Relaxed structures: CuGa2SiN4

In CuGa2SiN4, one Si atom in 4 was replaced by B, Al or Sb. All runs used one cell of 32 atoms, in which the atoms and the lattice relaxed.

B substituting for Si in CuGa2SiN4 (P-6m2), 1 in 4, relaxed in PBEsol (VASP):
{"group": "P-6m2", "cell": {"a": 6.343, "c": 9.441}, "sites": [["B", "1a", 0, 0, 0], ["Cu", "1b", 0, 0, 0.5], ["Cu", "3k", 0.0029, 0.5014, 0.5], ["Ga", "2h", "1/3", "2/3", 0.2748], ["Ga", "6n", 0.3394, 0.1697, 0.2708], ["N", "1d", "1/3", "2/3", 0.5], ["N", "1e", "2/3", "1/3", 0], ["N", "2g", 0, 0, 0.2951], ["N", "3j", 0.1428, 0.2856, 0], ["N", "3k", 0.3509, 0.1755, 0.5], ["N", "6n", 0.0042, 0.5021, 0.2029], ["Si", "3j", 0.5044, 0.0087, 0]]}

Al substituting for Si in CuGa2SiN4 (P-6m2), 1 in 4, relaxed in PBEsol (VASP):
{"group": "P-6m2", "cell": {"a": 6.402, "c": 9.4}, "sites": [["Al", "1a", 0, 0, 0], ["Cu", "1b", 0, 0, 0.5], ["Cu", "3k", 0.0008, 0.5004, 0.5], ["Ga", "2h", "1/3", "2/3", 0.2725], ["Ga", "6n", 0.3334, 0.1667, 0.2751], ["N", "1d", "1/3", "2/3", 0.5], ["N", "1e", "2/3", "1/3", 0], ["N", "2g", 0, 0, 0.2195], ["N", "3j", 0.1743, 0.3485, 0], ["N", "3k", 0.3351, 0.1675, 0.5], ["N", "6n", 0.5006, 0.0012, 0.2109], ["Si", "3j", 0.0056, 0.5028, 0]]}

Sb substituting for Si in CuGa2SiN4 (P-6m2), 1 in 4, relaxed in PBEsol (VASP):
{"group": "P-6m2", "cell": {"a": 6.462, "c": 9.412}, "sites": [["Cu", "1b", 0, 0, 0.5], ["Cu", "3k", 0.0026, 0.5013, 0.5], ["Ga", "2h", "1/3", "2/3", 0.2733], ["Ga", "6n", 0.3409, 0.1705, 0.2815], ["N", "1d", "1/3", "2/3", 0.5], ["N", "1e", "2/3", "1/3", 0], ["N", "2g", 0, 0, 0.2259], ["N", "3j", 0.1799, 0.3598, 0], ["N", "3k", 0.3346, 0.1673, 0.5], ["N", "6n", 0.501, 0.0021, 0.2098], ["Sb", "1a", 0, 0, 0], ["Si", "3j", 0.5012, 0.0025, 0]]}
